Relaxed crystal structures

Sc2W3Al2Si2 (Pnma), relaxed in r2SCAN:
{"group": "Pnma", "cell": {"a": 6.618, "b": 13.165, "c": 6.715}, "sites": [["Sc", "8d", 0.0097, 0.0992, 0.1689], ["W", "4c", 0.1663, 0.25, 0.5068], ["W", "8d", 0.1592, 0.6316, 0.3336], ["Si", "4c", 0.0402, 0.25, 0.8832], ["Si", "4c", 0.3055, 0.25, 0.1415], ["Al", "8d", 0.1722, 0.0372, 0.5421]]}
